Relaxed structures: amorphous SiO2/HfO2 with an oxide layer of 50% Ac and 50% Al

Each slab has the added oxide between SiO2 below and HfO2 above. Learned potentials melted, quenched and relaxed it. DFT then relaxed only its middle, for up to 12 steps.

A slab (Ac4Al4Hf24O108Si24), relaxed in r2SCAN:
164
Lattice="10.5 0 0 0 10.5 0 0 0 29" pbc="T T F"
O 3.771 7.743 5.262
O 9.585 5.311 5.366
O 9.933 0.17 5.54
O 9.465 2.635 5.489
O 1.26 6.575 5.539
O 5.697 9.625 5.543
O 1.648 9.165 5.64
O 7.476 1.032 5.903
O 9.752 8.157 5.919
O 6.062 6.858 6.033
Si 2.315 7.725 5.958
Si 5.131 8.196 6.049
Si 10.224 6.617 6.104
O 4.958 1.707 6.239
Si 9.016 1.282 6.256
Si 9.757 3.975 6.294
Si 0.182 9.459 6.256
Si 6.038 0.501 6.365
O 5.662 4.224 6.608
O 0.708 3.971 7.011
Si 4.71 3.021 7.177
O 3.136 3.356 7.205
Si 5.891 5.716 7.207
O 8.655 4.036 7.482
O 2.402 7.455 7.568
O 4.741 8.423 7.62
O 9.818 6.382 7.675
O 0.458 9.829 7.832
O 6.136 0.165 7.925
O 9.345 1.273 7.877
Si 1.774 3.389 8.076
O 4.539 5.926 8.099
O 7.151 5.95 8.196
Si 8.667 5.42 8.316
Si 3.788 7.325 8.375
O 1.317 1.88 8.507
Si 0.189 0.711 8.666
O 5.104 2.772 8.722
O 1.989 4.514 9.264
Si 6.31 10.331 9.532
O 9.103 5.183 9.85
O 3.23 7.045 9.884
O 7.872 10.148 9.926
O 5.584 8.929 10.067
O 10.378 0.369 10.194
Si 2.123 5.854 10.174
O 0.71 6.665 10.21
Si 5.007 2.505 10.296
O 5.739 1.057 10.434
O 3.425 2.27 10.702
Si 9.81 6.178 10.897
Si 8.947 0.258 10.996
O 5.902 6.42 11.113
O 5.573 3.746 11.15
O 2.582 10.225 11.187
O 8.868 7.38 11.318
Si 5.596 7.989 11.418
O 8.586 1.687 11.56
O 2.437 5.404 11.723
Si 2.974 1.169 11.791
Si 6.264 5.027 11.95
O 7.822 4.697 12.16
O 10.41 5.484 12.277
Al 2.726 8.926 12.306
O 9.155 9.718 12.252
O 4.297 8.224 12.362
O 6.781 8.55 12.401
Si 8.399 8.317 12.563
O 1.676 1.673 12.756
O 4.179 1.006 12.858
Si 1.412 5.942 12.859
O 1.573 7.606 12.956
Ac 9.338 3.176 13.061
O 5.686 5.245 13.444
O 2.174 9.802 13.863
O 8.49 7.686 14.034
Si 1.684 0.866 14.197
O 1.401 5.389 14.335
O 6.584 0.245 14.47
Hf 4.992 1.306 14.618
Al 1.629 8.295 14.691
O 0.267 0.806 14.92
Al 6.252 4.375 14.858
O 7.728 3.337 14.961
Ac 6.057 8.555 15.047
O 4.953 3.246 15.091
O 2.74 1.557 15.227
O 3.043 7.649 15.446
O 0.187 8.549 15.627
Ac 9.316 6.281 15.945
O 10.114 3.866 16.047
O 6.619 5.657 16.024
O 4.502 10.358 15.976
Ac 2.592 4.09 16.084
Al 8.769 2.799 16.32
O 8.904 1.039 16.767
Hf 0.099 10.257 16.761
O 7.523 7.898 17.148
O 4.046 5.757 17.239
Hf 3.217 0.624 17.288
O 1.069 6.494 17.382
Hf 2.897 7.482 17.413
O 2.02 9.453 17.354
O 4.066 2.5 17.471
O 1.216 1.409 17.631
Hf 5.955 6.18 17.842
O 4.848 8.102 17.83
O 8.024 2.948 17.936
O 8.101 5.851 18.411
O 9.451 9.655 18.369
O 1.983 4.227 18.537
Hf 8.236 0.897 18.71
O 4.351 0.217 18.863
Hf 8.275 8.035 19.023
O 5.912 4.478 19.066
Hf 1.036 2.662 19.237
O 7.03 9.793 19.236
Hf 4.781 2.766 19.256
Hf 1.003 5.886 19.262
Hf 8.088 4.177 19.45
O 10.106 4.296 19.523
Hf 5.213 9.105 19.496
O 2.682 6.98 19.614
O 6.519 1.87 19.742
O 9.738 1.661 19.763
O 9.927 7.101 19.796
O 6.394 7.285 19.751
O 2.872 2.056 19.852
O 1.134 3.156 21.409
O 4.64 3.156 21.403
O 8.138 3.157 21.406
O 1.139 8.407 21.419
O 4.641 8.408 21.42
O 8.143 8.41 21.421
O 1.139 0.63 21.607
O 4.639 0.628 21.606
O 8.139 0.629 21.614
O 1.14 5.881 21.607
O 4.64 5.882 21.603
O 8.139 5.884 21.608
Hf 2.889 1.746 21.89
Hf 6.389 1.744 21.891
Hf 9.888 1.747 21.895
Hf 2.89 6.998 21.9
Hf 6.39 6.999 21.9
Hf 9.89 7 21.901
Hf 1.139 4.41 22.994
Hf 4.639 4.409 22.988
Hf 8.137 4.408 22.992
Hf 1.139 9.664 23.002
Hf 4.638 9.663 23.003
Hf 8.139 9.661 23.006
O 2.889 0.313 23.424
O 6.386 0.31 23.427
O 9.89 0.312 23.428
O 2.89 3.117 23.359
O 6.388 3.115 23.36
O 9.885 3.117 23.367
O 2.891 5.557 23.421
O 6.387 5.556 23.421
O 9.889 5.557 23.421
O 2.889 8.369 23.373
O 6.391 8.367 23.375
O 9.892 8.369 23.377

A slab (Ac4Al4Hf24O108Si24), relaxed in r2SCAN:
164
Lattice="10.5 0 0 0 10.5 0 0 0 29" pbc="T T F"
O 0.125 0.099 5.101
O 0.422 7.996 5.159
O 2.744 9.601 5.308
O 8.546 9.056 5.405
O 8.246 1.367 5.525
Si 1.164 9.407 5.567
O 7.656 3.997 5.71
O 8.871 6.288 5.668
Si 9.131 0.048 5.808
Si 9.46 7.758 5.888
O 6.388 6.367 6.245
O 4.395 0.877 6.258
O 4.925 8.612 6.323
Si 7.702 5.45 6.444
Si 7.792 2.586 6.515
Si 3.871 9.848 6.493
O 3.899 6.18 6.965
Si 5.206 7.167 7.006
O 3.931 3.467 7.069
O 6.352 2.299 7.169
O 1.158 9.436 7.178
Si 4.771 2.083 7.301
O 9.299 10.493 7.437
O 9.624 7.905 7.524
O 8.867 2.793 7.726
Si 3.706 4.853 7.901
O 7.91 5.144 8.05
Si 10.282 9.322 7.985
O 3.472 9.816 8.081
O 2.251 5.004 8.6
O 5.641 7.363 8.571
O 4.45 1.598 8.814
Si 8.786 3.986 8.837
O 10.286 4.447 9.097
O 4.849 4.924 9.074
Si 4.41 10.481 9.255
O 5.949 10.152 9.464
O 10.439 9.379 9.568
Si 1.134 4.94 9.828
Si 5.404 6.29 9.784
O 9.623 1.395 10.117
O 7.986 3.699 10.169
Si 10.272 0.071 10.649
Ac 7.248 1.265 10.592
O 6.748 5.975 10.636
O 3.604 10.197 10.635
O 0.688 6.3 10.651
O 4.31 6.762 10.9
O 1.522 3.919 11.022
Si 7.609 4.807 11.352
O 1.138 0.07 11.485
O 3.006 1.984 11.622
O 9.067 10.071 11.716
Si 2.696 0.402 11.752
O 8.958 5.484 11.914
Si 10.383 6.293 12.099
O 6.815 3.746 12.228
Si 1.992 3.072 12.321
O 5.696 8.339 12.353
Si 4.625 7.11 12.466
O 10.001 7.821 12.602
O 6.351 0.482 12.723
Si 9.228 9.143 13.033
O 0.852 2.283 13.153
O 3.011 0.042 13.279
O 0.762 5.678 13.264
O 3.313 7.77 13.274
Si 6.311 9.498 13.294
O 2.962 3.82 13.378
O 4.937 5.853 13.408
O 7.781 8.899 13.724
Ac 5.321 3.169 13.872
Al 10.35 1.379 14.193
O 8.781 2.159 14.196
Al 3.504 9.232 14.217
O 9.967 10.071 14.191
Ac 2.59 5.765 14.643
O 5.285 9.46 14.596
O 7.302 4.263 15.166
Si 8.541 3.272 15.314
O 9.949 4.131 15.541
O 4.592 4.414 15.937
O 3.163 9.179 15.912
O 0.116 1.15 16.012
O 5.251 1.59 16.226
Hf 9.486 9.918 16.37
O 7.322 9.809 16.609
Hf 5.187 10.129 16.568
O 8.342 2.493 16.75
O 2.764 2.206 16.832
O 0.895 5.967 16.795
O 0.494 8.881 16.78
Al 4.306 3.024 16.996
Si 10.261 4.822 16.953
Ac 6.559 5.719 17.07
Al 2.212 9.153 17.49
Hf 1.111 1.851 17.635
O 5.658 8.062 17.793
O 8.945 4.971 17.893
O 0.6 3.844 18.002
O 3.78 10.101 18.047
O 8.51 7.695 18.126
O 3.352 4.238 18.246
O 2.854 7.494 18.209
O 8.971 0.212 18.318
Hf 7.343 1.971 18.284
O 5.749 3.279 18.286
O 1.371 0.075 18.458
O 6.108 0.476 18.645
Hf 2.027 5.708 18.563
Hf 7.249 9.128 18.647
O 5.594 5.81 19.38
Hf 4.496 7.561 19.648
O 0.233 2.049 19.674
Hf 4.408 0.194 19.845
Hf 9.716 3.963 19.784
Hf 4.553 4.106 19.83
O 0.467 5.698 19.781
Hf 9.582 7.272 19.81
O 0.503 8.623 19.816
Hf 10.306 10.468 19.874
O 8.131 2.584 19.977
O 5.796 9.029 20.142
O 3.751 2.128 20.182
O 3.216 5.703 20.3
O 8.528 9.132 20.327
O 8.497 5.556 20.39
O 3.245 9.132 20.371
O 4.422 0.378 21.935
O 9.674 0.38 21.947
O 4.422 3.885 21.94
O 9.673 3.882 21.948
O 4.421 7.378 21.937
O 9.674 7.377 21.947
O 1.895 0.378 22.133
O 7.147 0.38 22.137
O 1.892 3.882 22.127
O 7.148 3.88 22.137
O 1.892 7.376 22.133
O 7.146 7.38 22.139
Hf 3.011 2.131 22.415
Hf 8.264 2.129 22.427
Hf 3.012 5.63 22.42
Hf 8.264 5.632 22.431
Hf 3.01 9.128 22.417
Hf 8.262 9.13 22.429
Hf 0.429 0.378 23.528
Hf 5.672 0.378 23.521
Hf 0.43 3.879 23.529
Hf 5.676 3.88 23.525
Hf 0.427 7.377 23.531
Hf 5.672 7.379 23.526
O 1.577 2.132 23.944
O 4.379 2.131 23.889
O 6.821 2.129 23.949
O 9.634 2.13 23.902
O 4.378 5.638 23.898
O 9.631 5.635 23.908
O 4.379 9.131 23.89
O 9.635 9.131 23.9
O 1.576 5.625 23.951
O 6.82 5.628 23.953
O 1.577 9.126 23.95
O 6.821 9.13 23.953

A slab (Ac4Al4Hf24O108Si24), relaxed in r2SCAN:
164
Lattice="10.5 0 0 0 10.5 0 0 0 29" pbc="T T F"
O 7.008 1.477 5.183
O 7.602 4.289 5.216
O 7.91 9.407 5.269
O 3.692 1.853 5.384
O 8.846 6.849 5.442
O 3.615 4.779 5.484
O 2.352 7.379 5.559
O 5.194 10.15 5.588
O 0.074 8.82 5.792
Si 6.789 10.482 5.828
O 2.514 9.981 5.886
Si 7.038 2.917 5.953
Si 9.007 8.393 5.995
Si 3.836 0.393 6.138
Si 3.943 3.288 6.138
Si 7.943 5.652 6.089
Si 2.973 6.073 6.306
Si 1.629 8.667 6.28
O 6.534 6.389 6.401
O 5.534 3.272 6.494
O 8.116 2.613 7.119
O 1.665 5.462 7.058
O 4.109 6.675 7.312
O 2.869 3.189 7.368
O 6.96 10.434 7.449
O 8.678 5.124 7.453
O 8.649 8.45 7.593
O 3.984 0.674 7.743
O 0.127 3.354 7.671
Si 5.672 6.67 7.732
Si 1.584 4.051 7.836
O 1.655 8.47 7.906
Si 9.042 3.619 7.967
O 6.181 8.06 8.428
Si 7.398 9.168 8.369
O 5.913 5.393 8.7
Si 3.764 0.451 9.299
O 1.722 4.049 9.444
Si 1.743 8.916 9.454
O 8.753 3.548 9.566
O 2.22 10.479 9.571
O 4.728 9.746 9.792
O 4.102 1.889 9.922
O 7.684 9.577 9.896
O 2.833 7.99 10.192
O 0.334 8.761 10.22
Si 5.7 5.613 10.338
O 9.031 1.161 10.547
O 4.582 4.49 10.66
O 5.201 7.122 10.663
Si 4.29 8.469 10.752
Si 9.04 2.728 10.928
Si 1.418 3.897 11.004
O 8.968 7.124 11.049
Si 4.138 3.002 11.073
O 7.075 5.366 11.19
Si 8.185 10.433 11.155
O 0.063 3.037 11.433
Si 10.006 8.268 11.501
O 1.338 5.361 11.563
O 2.636 3.056 11.714
O 7.024 0.501 12.15
O 5.228 2.503 12.122
O 7.893 2.911 12.093
Si 8.19 6.165 12.086
O 9.191 9.568 12.099
O 4.196 9.146 12.173
Si 6.637 2.009 12.678
O 0.354 7.704 12.758
O 9.364 5.335 12.914
Al 0.566 5.939 12.943
O 7.478 6.981 13.205
O 4.671 6.514 13.441
Al 4.239 9.504 13.844
O 1.939 5.955 14.156
Al 6.118 7.266 14.18
O 6.291 1.98 14.267
Si 3.387 6.76 14.345
O 3.689 0.576 14.372
Ac 0.66 1.543 14.447
O 3.021 8.34 14.449
O 5.811 8.976 14.446
O 9.003 2.129 14.803
O 1.047 3.732 14.996
Al 4.748 1.639 15.235
Ac 0.701 8.165 15.314
Ac 7.705 0.085 15.507
Ac 8.372 4.518 15.519
O 6.437 6.391 15.678
O 3.88 3.046 15.93
O 3.703 6.226 15.87
O 10.228 10.222 15.935
O 10.061 6.254 15.983
Hf 2.418 4.572 16.067
O 5.63 0.896 16.615
Hf 5.276 6.501 17.319
O 6.248 4.362 17.444
O 6.22 8.409 17.52
O 1.259 4.895 17.636
O 8.437 0.758 17.671
O 0.919 8.252 17.673
O 8.864 4.805 17.831
O 3.726 8.182 17.804
O 3.788 4.791 17.912
O 8.912 8.214 17.853
O 3.622 1.131 17.953
O 0.767 1.27 18.041
Hf 4.685 2.971 17.986
Hf 10.07 6.443 18.096
Hf 4.833 9.89 18.061
Hf 10.155 10.082 18.115
O 6.322 6.399 19.08
Hf 7.467 4.585 19.215
Hf 7.442 8.211 19.237
O 6.148 2.667 19.306
Hf 2.253 8.176 19.299
Hf 2.198 1.043 19.352
Hf 7.599 1.222 19.412
Hf 2.369 4.976 19.384
O 6.277 10.078 19.408
O 0.987 6.498 19.58
O 1.047 9.837 19.626
O 3.197 2.998 19.674
O 8.676 2.936 19.848
O 8.734 6.448 19.783
O 3.558 9.889 19.778
O 8.837 9.971 19.826
O 3.515 6.503 19.86
O 2.32 1.207 21.472
O 7.57 1.19 21.471
O 2.321 4.701 21.465
O 7.57 4.691 21.466
O 2.32 8.209 21.469
O 7.57 8.194 21.47
O 4.85 1.198 21.665
O 10.1 1.2 21.668
O 4.849 4.698 21.661
O 10.099 4.698 21.667
O 4.849 8.201 21.663
O 10.097 8.203 21.669
Hf 3.737 6.45 21.947
Hf 3.734 2.949 21.951
Hf 8.985 2.947 21.953
Hf 8.987 6.447 21.952
Hf 8.983 9.95 21.956
Hf 3.733 9.95 21.954
Hf 1.07 1.203 23.059
Hf 6.319 1.193 23.056
Hf 1.075 4.7 23.054
Hf 6.322 4.693 23.051
Hf 1.072 8.204 23.056
Hf 6.32 8.194 23.054
O 7.614 2.942 23.424
O 2.368 2.956 23.427
O 7.619 6.437 23.424
O 2.371 6.453 23.42
O 7.614 9.938 23.43
O 2.365 9.954 23.429
O 5.173 2.946 23.478
O 10.425 2.952 23.483
O 5.177 6.447 23.475
O 10.43 6.452 23.478
O 5.172 9.946 23.482
O 10.423 9.955 23.485

A slab (Ac4Al4Hf24O108Si24), relaxed in r2SCAN:
164
Lattice="10.5 0 0 0 10.5 0 0 0 29" pbc="T T F"
O 0.666 5.363 5.117
O 9.705 2.914 5.199
O 2.442 7.147 5.487
O 10.183 0.298 5.626
O 4.953 0.424 5.558
O 7.594 1.298 5.637
O 0.193 8.203 5.723
O 2.316 9.972 5.724
Si 10.303 4.247 5.933
Si 0.956 6.766 5.94
Si 9.18 1.547 5.976
O 4.221 5.457 5.965
O 5.508 2.968 6.093
Si 6.073 1.426 6.24
O 6.653 5.391 6.231
O 4.506 8.368 6.186
Si 0.749 9.684 6.189
Si 3.874 9.891 6.261
O 9.153 5.271 6.391
Si 3.725 6.947 6.423
Si 5.353 4.503 6.61
Si 7.882 5.614 7.236
O 0.578 3.699 7.254
O 0.909 6.389 7.54
O 9.308 1.839 7.574
O 6.154 0.969 7.805
O 0.769 9.697 7.823
O 3.804 10.355 7.825
O 7.91 7.113 7.887
O 3.369 6.848 8.019
O 5.13 4.514 8.231
Si 10.492 2.656 8.35
O 7.689 4.542 8.457
O 1.204 1.643 8.727
Si 2.011 6.292 8.725
Si 4.909 0.551 8.774
O 2.528 4.723 9.108
Si 0.969 0.084 9.163
O 4.219 2.082 9.197
Si 6.278 4.553 9.463
Si 7.844 7.232 9.521
O 9.737 3.043 9.713
Si 3.557 3.545 9.831
O 6.493 6.305 9.952
O 10.148 10.27 10.038
O 9.015 6.256 10.095
O 1.494 6.995 10.05
O 5.415 10.219 10.058
O 8.02 8.753 10.182
O 2.154 10.165 10.201
O 6.987 3.273 10.312
O 4.854 4.445 10.533
Si 8.467 2.75 10.691
Si 8.861 10.025 10.955
O 8.318 1.124 11.098
O 2.649 3.068 11.052
Si 8.992 5.577 11.555
Si 1.287 6.846 11.646
Si 2.292 9.581 11.704
Si 5.072 10.154 11.654
O 8.931 3.913 11.834
O 3.844 9.005 11.751
O 10.429 6.108 12.106
O 1.239 8.411 12.078
Ac 5.134 6.449 12.163
O 4.737 1.006 12.355
O 2.528 6.174 12.409
O 6.263 9.29 12.443
O 7.813 6.084 12.538
O 9.254 9.484 12.46
O 2.103 0.116 12.934
Ac 3.072 2.554 13.203
O 4.255 5.147 14.011
O 0.791 4.603 14.119
Si 6.379 9.079 14.069
Si 9.424 9.198 14.075
O 5.804 7.602 14.441
Ac 8.87 4.944 14.525
Hf 2.265 5.725 14.499
O 2.76 8.019 14.578
O 7.875 9.38 14.598
O 9.95 7.741 14.688
O 5.138 2.602 14.807
O 0.001 10.19 14.804
Hf 1.997 9.902 14.883
O 5.238 9.914 14.874
O 3.095 0.963 15.318
Al 4.883 1.045 15.504
O 6.827 4.949 15.606
O 2.796 4.107 15.726
Hf 5.043 4.335 15.745
Hf 4.334 8.014 15.922
Al 0.031 7.333 16.343
O 1.494 6.332 16.381
O 9.411 6.039 16.698
O 4.179 6.203 16.724
O 2.835 9.293 16.794
O 5.956 0.973 16.864
Hf 2.406 4.781 17.524
O 5.266 8.517 17.62
O 0.222 8.511 17.688
O 8.041 3.468 17.856
O 4.344 3.844 17.858
O 0.676 3.821 17.958
O 8.189 9.548 18.157
Hf 9.045 5.071 18.349
Hf 6.17 10.186 18.271
Al 2.694 10.114 18.367
O 1.164 0.55 18.457
Al 9.981 10.115 18.506
O 4.048 0.645 18.734
O 7.415 6.284 18.754
O 9.466 1.223 19.149
O 2.436 6.181 19.079
Ac 4.97 6.584 19.212
Hf 0.747 2.415 19.386
Hf 4.59 2.487 19.386
Hf 7.889 2.438 19.502
Hf 1.079 7.576 19.468
Hf 8.201 7.946 19.49
O 6.357 1.182 19.624
O 9.857 6.517 19.575
O 2.67 3.183 19.82
O 2.552 8.976 19.762
O 6.181 3.745 19.989
O 9.646 3.679 19.992
O 6.37 8.73 19.965
O 9.938 9.078 19.997
O 1.001 2.459 21.601
O 4.504 2.456 21.596
O 8.003 2.46 21.596
O 1.01 7.709 21.583
O 4.504 7.708 21.594
O 8.003 7.71 21.587
O 1.009 4.984 21.785
O 4.507 4.984 21.786
O 8.007 4.987 21.784
O 1.007 10.239 21.78
O 4.508 10.235 21.793
O 8.005 10.237 21.787
Hf 2.757 3.868 22.08
Hf 6.257 3.87 22.075
Hf 9.756 3.872 22.08
Hf 2.756 9.121 22.072
Hf 6.257 9.122 22.077
Hf 9.757 9.125 22.066
Hf 1.006 1.204 23.181
Hf 4.507 1.207 23.181
Hf 8.007 1.208 23.18
Hf 1.01 6.461 23.169
Hf 4.508 6.455 23.176
Hf 8.008 6.46 23.172
O 6.26 7.75 23.549
O 2.751 7.753 23.547
O 9.758 7.755 23.537
O 2.753 0.058 23.6
O 6.259 0.059 23.608
O 9.759 0.06 23.597
O 2.756 2.501 23.556
O 6.254 2.501 23.55
O 9.75 2.504 23.558
O 2.759 5.31 23.601
O 6.258 5.308 23.6
O 9.758 5.315 23.599

A slab (Ac4Al4Hf24O108Si24), relaxed in r2SCAN:
164
Lattice="10.5 0 0 0 10.5 0 0 0 30" pbc="T T F"
O 9.567 7.525 5.498
O 6.724 8.22 5.477
O 1.742 6.793 5.954
O 4.538 7.1 5.998
Si 8.147 7.855 6.266
Si 5.357 8.448 6.415
Si 0.199 6.823 6.477
O 7.968 3.675 6.647
O 10.166 5.298 6.726
Si 3.17 6.574 6.726
O 4.016 9.436 6.758
O 6.979 1.038 6.939
O 5.403 3.307 6.927
O 3.407 5.007 6.978
O 8.493 9.266 7.048
O 7.877 6.436 7.111
Si 6.842 2.643 7.275
Si 8.683 5.002 7.332
O 6.141 8.973 7.772
Si 7.304 10.127 7.76
Si 4.506 4.257 7.894
O 0.11 7.643 7.879
O 3.148 7.397 8.131
Si 3.329 9.028 8.206
O 1.824 9.548 8.456
O 5.345 5.358 8.807
O 6.963 2.756 8.885
O 3.683 3.305 8.905
O 8.854 4.557 8.906
Si 0.592 8.653 9.043
O 7.638 0.006 9.287
O 9.391 1.949 9.532
O 4.172 9.455 9.522
O 10.077 9.801 9.526
Si 8.345 3.184 9.605
Si 9.027 0.375 9.997
O 1.714 4.633 10.173
Si 3.028 3.755 10.346
O 0.924 7.801 10.336
Si 5.173 5.782 10.406
O 4.499 7.225 10.708
Si 4.869 8.799 10.812
O 6.491 8.909 10.859
O 4.24 4.634 11.046
O 6.641 5.898 11.138
O 8.17 3.412 11.166
O 2.655 2.529 11.376
Ac 0.581 5.997 11.58
O 8.628 10.459 11.552
Si 7.593 9.267 11.995
O 4.436 9.602 12.164
O 8.251 7.773 12.296
Si 7.256 6.466 12.543
Si 7.831 3.675 12.686
O 6.249 3.612 12.931
Si 2.379 2.48 12.984
O 8.357 5.249 12.963
O 2.35 6.489 13.077
O 6.8 9.742 13.332
O 0.88 2.954 13.465
Si 5.237 10.172 13.47
O 2.56 1.027 13.629
O 5.256 1.316 13.627
O 3.603 3.398 13.618
O 8.689 2.815 13.716
O 6.239 6.613 13.745
Si 5.129 2.921 13.884
O 1.073 8.495 14.205
O 10.238 0.216 14.281
Al 10.133 1.933 14.277
Si 1.951 7.148 14.439
O 4.451 9.698 14.801
Al 3.287 0.541 15.1
Si 0.604 9.712 15.15
O 0.873 6.161 15.247
O 5.48 3.382 15.397
Ac 9.273 4.772 15.551
O 3.041 7.283 15.705
O 1.914 10.264 15.929
O 9.858 2.267 16.005
Ac 5.644 6.141 15.968
O 8.426 7.036 15.963
O 4.095 1.252 16.494
O 10.193 9.13 16.466
Si 8.734 8.366 16.743
Al 5.548 2.221 16.757
O 7.509 9.386 16.818
O 7.131 1.602 16.936
O 7.28 4.648 16.95
Hf 1.887 6.06 17.015
O 3.572 5.009 17.089
Al 8.784 1.692 17.223
O 0.514 4.575 17.219
Ac 3.692 9.401 17.639
O 1.576 7.749 18.242
O 5.408 3.018 18.438
O 5.699 8.083 18.36
O 8.986 8.178 18.437
O 9.133 0.393 18.534
O 8.966 2.958 18.577
O 1.808 0.088 18.73
O 5.488 0.246 18.763
O 5.548 5.562 18.822
Hf 7.077 9.521 18.799
Hf 7.225 4.299 18.898
O 8.95 5.519 18.867
Hf 0.199 9.425 18.9
Hf 3.895 4.404 18.979
Hf 0.06 4.313 19.122
O 1.973 5.274 19.066
O 3.439 2.687 19.948
O 3.643 7.996 20.074
Hf 5.385 1.589 20.179
O 0.406 2.655 20.192
Hf 5.458 7.038 20.213
Hf 1.998 1.31 20.311
Hf 8.923 1.601 20.26
O 7.154 2.761 20.342
Hf 1.982 6.937 20.282
Hf 8.898 6.931 20.297
O 0.214 8.08 20.406
O 7.233 8.137 20.388
O 7.319 0.273 20.624
O 0.111 0.178 20.695
O 3.813 5.53 20.735
O 7.236 5.574 20.717
O 3.747 0.345 20.809
O 0.146 5.558 20.771
O 1.962 1.449 22.383
O 5.474 1.451 22.38
O 8.967 1.456 22.38
O 1.971 6.699 22.375
O 5.466 6.701 22.377
O 8.966 6.704 22.375
O 1.968 4.17 22.571
O 5.467 4.172 22.567
O 8.967 4.177 22.575
O 1.966 9.422 22.572
O 5.467 9.423 22.577
O 8.966 9.427 22.571
Hf 0.216 0.042 22.864
Hf 3.716 0.036 22.863
Hf 7.217 0.042 22.865
Hf 0.219 5.288 22.858
Hf 3.717 5.288 22.858
Hf 7.216 5.29 22.858
Hf 1.966 2.703 23.966
Hf 5.468 2.704 23.962
Hf 8.967 2.704 23.966
Hf 1.966 7.949 23.961
Hf 5.466 7.951 23.964
Hf 8.966 7.954 23.959
O 0.214 1.408 24.341
O 3.719 1.407 24.332
O 7.221 1.409 24.34
O 0.219 6.658 24.329
O 3.717 6.655 24.333
O 7.216 6.658 24.332
O 3.718 3.849 24.388
O 0.218 3.851 24.389
O 7.215 3.852 24.387
O 0.215 9.099 24.388
O 3.713 9.098 24.391
O 7.217 9.1 24.39

A slab (Ac4Al4Hf24O108Si24), relaxed in r2SCAN:
164
Lattice="10.5 0 0 0 10.5 0 0 0 29" pbc="T T F"
O 8.241 4.316 5.047
O 5.349 4.508 5.179
O 0.232 5.026 5.166
O 10.277 2.437 5.568
O 2.716 5.594 5.58
O 0.695 7.567 5.636
Si 9.689 3.949 5.752
O 0.072 10.287 5.815
Si 6.854 4.629 5.862
O 8.18 1.117 6.009
Si 1.188 6.043 5.984
O 2.595 9.152 5.995
Si 3.985 4.705 6.105
O 5.634 1.477 6.228
O 3.477 3.138 6.343
Si 0.996 9.025 6.303
Si 9.772 1.103 6.367
O 6.851 6.189 6.371
O 5.046 8.304 6.808
Si 7.044 1.832 6.923
Si 4.295 1.884 7.041
O 6.988 3.467 7.013
Si 3.743 9.258 7.145
Si 5.669 6.847 7.311
O 3.729 0.395 7.358
O 9.613 4.097 7.38
O 4.532 5.652 7.355
O 0.929 5.877 7.595
O 0.747 9.041 7.914
O 9.845 1.242 8.018
O 7.288 1.22 8.419
O 4.702 2.615 8.425
Si 10.188 5.199 8.418
O 3.22 8.6 8.538
O 8.946 6.193 8.702
O 6.398 7.083 8.736
Si 1.73 8.425 9.125
Si 8.688 1.445 9.236
Si 7.675 6.628 9.575
O 0.484 4.62 9.715
O 1.782 6.9 9.723
O 3.231 4.479 9.809
Si 4.275 3.182 9.887
O 8.391 2.882 10.046
Si 1.902 5.344 10.225
O 7.343 5.311 10.389
O 1.41 9.345 10.392
O 9.028 0.43 10.462
O 8.035 7.861 10.522
O 5.705 3.433 10.593
O 3.582 2.034 10.751
Si 7.249 3.783 10.846
O 1.719 5.42 11.824
Si 1.637 9.596 11.97
Si 9.199 0.224 12.085
Si 8.474 7.752 12.075
O 2.876 0.057 12.221
O 9.987 7.228 12.181
Si 3.115 1.659 12.264
O 7.559 3.896 12.44
O 0.243 10.287 12.485
O 1.779 2.452 12.59
O 8.419 9.337 12.589
Al 1.067 6.773 12.712
O 7.55 6.767 12.907
O 1.841 8.296 12.892
O 8.92 1.498 12.994
Ac 10.423 3.634 13.015
O 4.304 1.869 13.353
Al 6.952 5.23 13.447
O 5.287 5.462 13.908
O 5.231 8.133 14.049
O 0.767 5.994 14.255
Si 4.729 6.747 14.691
Ac 10.094 9.126 14.933
Si 4.405 1.635 14.963
O 7.812 4.796 14.999
O 3.164 6.689 15.096
O 0.051 2.924 15.249
O 7.887 10.364 15.266
O 4.928 0.067 15.365
Hf 6.398 9.073 15.397
O 8.142 7.756 15.532
Ac 8.103 2.205 15.559
O 5.625 2.462 15.623
Si 1.729 6.075 15.586
O 2.961 1.918 15.682
Al 1.564 2.908 16.178
O 1.936 4.637 16.231
O 5.587 6.87 16.166
O 0.328 0.242 16.388
Hf 7.575 6.141 16.387
O 0.931 7.246 16.497
O 6.425 8.935 17.465
Ac 5.173 0.641 17.804
O 8.949 6.06 17.909
O 9.024 1.994 18.014
O 1.084 2.595 18.038
O 6.586 2.619 18.139
O 6.516 5.656 18.15
O 3.86 8.969 18.139
Hf 10.463 0.631 18.216
O 3.862 2.631 18.289
O 3.96 5.748 18.309
O 9.542 9.178 18.254
Hf 0.048 7.314 18.355
Hf 5.224 7.469 18.376
Hf 5.281 4.066 18.701
O 0.916 5.514 18.659
Al 0.358 3.916 19.04
O 1.656 0.366 19.347
O 6.925 0.38 19.616
O 1.6 7.705 19.593
Hf 7.889 2.232 19.675
O 6.827 7.6 19.742
Hf 8.093 9.279 19.743
Hf 2.681 2.187 19.768
Hf 2.636 5.74 19.807
Hf 7.922 5.78 19.757
Hf 2.874 9.265 19.808
O 9.366 3.98 19.999
O 6.805 4.073 20.137
O 4.027 0.525 20.22
O 9.402 0.504 20.206
O 9.368 7.372 20.198
O 4.116 7.481 20.238
O 1.626 3.848 20.259
O 4.097 4.083 20.313
O 2.968 2.245 21.875
O 8.218 2.238 21.875
O 2.967 5.74 21.875
O 8.217 5.742 21.875
O 2.966 9.238 21.873
O 8.216 9.241 21.876
O 0.248 2.239 22.071
O 5.496 2.24 22.073
O 0.246 5.735 22.072
O 5.496 5.741 22.07
O 0.244 9.238 22.071
O 5.497 9.241 22.072
Hf 4.384 0.489 22.356
Hf 9.633 0.49 22.357
Hf 4.382 3.99 22.358
Hf 9.633 3.987 22.358
Hf 4.382 7.491 22.357
Hf 9.631 7.487 22.357
Hf 1.72 2.239 23.461
Hf 6.97 2.239 23.462
Hf 1.72 5.737 23.461
Hf 6.968 5.74 23.46
Hf 1.719 9.237 23.458
Hf 6.97 9.239 23.462
O 3.016 0.491 23.826
O 8.267 0.492 23.833
O 3.016 3.992 23.833
O 8.264 3.99 23.83
O 3.017 7.489 23.832
O 8.267 7.49 23.833
O 0.575 0.489 23.884
O 5.824 0.489 23.887
O 0.573 3.987 23.888
O 5.823 3.991 23.885
O 0.575 7.487 23.881
O 5.825 7.492 23.884
